Relaxed surfaces of LaGaSe2 (Pm)

Miller indices refer to the conventional cell with roughly a = 4.2 Å, b = 4.3 Å, c = 5.9 Å, beta = 110.0°. A slab's termination, or an adsorbate's site, needn't be the most stable one. Unless it was free, the lattice is the bulk crystal's, which may come from another functional.

A (001) slab (3 Ga, 3 La and 6 Se atoms), relaxed in r2SCAN+rVV10 with the first 4 atoms held:
12
Lattice="4.2121 0 0 0 4.2397 0 0 0 29.7719" pbc="T T F"
Se 2.288 2.12 13.328
La 0.16 0 14.113
Se 2.318 0 16.444
Ga 0.699 2.12 16.4
Se 0.02 2.12 7.754
La 2.108 0 8.574
Ga 2.783 2.12 10.838
Se 0.137 0 10.974
Se 0.26 2.12 18.877
La 2.339 0 19.594
Ga 3.379 2.12 21.653
Se 0.499 0 22.089

A (010) slab (8 Ga, 8 La and 16 Se atoms), relaxed in r2SCAN+rVV10:
32
Lattice="5.8655 0 0 -2.8966 7.9106 0 0 0 32.5989" pbc="T T F"
Se -1.552 6.07 7.848
Ga 0.703 6.911 8.069
Se 3.037 1.256 9.808
La -2.848 7.84 9.908
La -1.477 4.047 9.994
Se 1.491 5.063 10.022
Se 0.045 2.202 12.024
Ga 2.484 2.632 12.036
Se -1.421 6.211 12.075
Ga 1.038 6.59 12.064
La -0.002 0.005 14.185
Se 2.975 1.127 14.179
La -1.443 3.94 14.177
Se 1.528 5.071 14.184
Se 0.025 2.223 16.306
Ga 2.458 2.661 16.3
Se -1.423 6.178 16.293
Ga 1.01 6.616 16.299
Se 2.976 1.115 18.415
La -1.45 3.96 18.414
Se 1.527 5.082 18.42
La -2.891 7.895 18.422
Se 0.027 2.255 20.524
Ga 2.487 2.634 20.535
Se -1.403 6.158 20.575
Ga 1.035 6.588 20.563
La -0.029 0.092 22.605
Se 2.94 1.108 22.577
La -1.4 3.885 22.691
Se 1.589 5.212 22.791
Ga 2.151 2.955 24.53
Se -0.104 2.115 24.751

A (11-1) slab (5 Ga, 5 La and 10 Se atoms), relaxed in r2SCAN+rVV10 with the first 6 atoms held:
20
Lattice="5.9293 0 0 1.5596 5.7693 0 0 0 28.325" pbc="T T F"
Ga 3.886 0.847 11.879
La 3.122 5.293 13.571
Se 1.621 2.619 13.8
Se 4.527 0.298 14.41
Ga 5.446 3.5 14.754
La 3.122 2.177 16.446
Se 6.031 3.075 7.938
La 5.809 0.013 8.052
Se 2.89 0.706 8.485
Ga 3.951 3.988 8.974
La 1.621 2.627 10.664
Se 1.629 5.735 10.92
Se 4.552 3.436 11.464
Se 3.179 5.281 16.611
Se 6.052 2.991 17.232
Ga 5.42 0.33 17.61
La 4.632 4.882 19.306
Se 3.107 2.171 19.481
Ga 6.569 2.442 20.024
Se 1.717 5.686 20.039
